Relaxed crystal structures

SnGeO4 (I41md), relaxed in r2SCAN+rVV10:
{"group": "I4_1md", "cell": {"a": 6.485, "c": 6.071}, "sites": [["Sn", "4a", 0, 0, 0], ["Ge", "4a", 0, 0, 0.5029], ["O", "8b", 0, 0.3096, 0.9828], ["O", "8b", 0, 0.3051, 0.5172]]}

SnGeO4 (P2/c), relaxed in r2SCAN+rVV10:
{"group": "P2/c", "cell": {"a": 4.543, "b": 5.501, "c": 4.981, "beta": 92.55}, "sites": [["Sn", "2f", 0.5, 0.6756, 0.25], ["Ge", "2e", 0, 0.1536, 0.25], ["O", "4g", 0.2193, 0.0997, 0.9375], ["O", "4g", 0.2565, 0.3808, 0.4033]]}
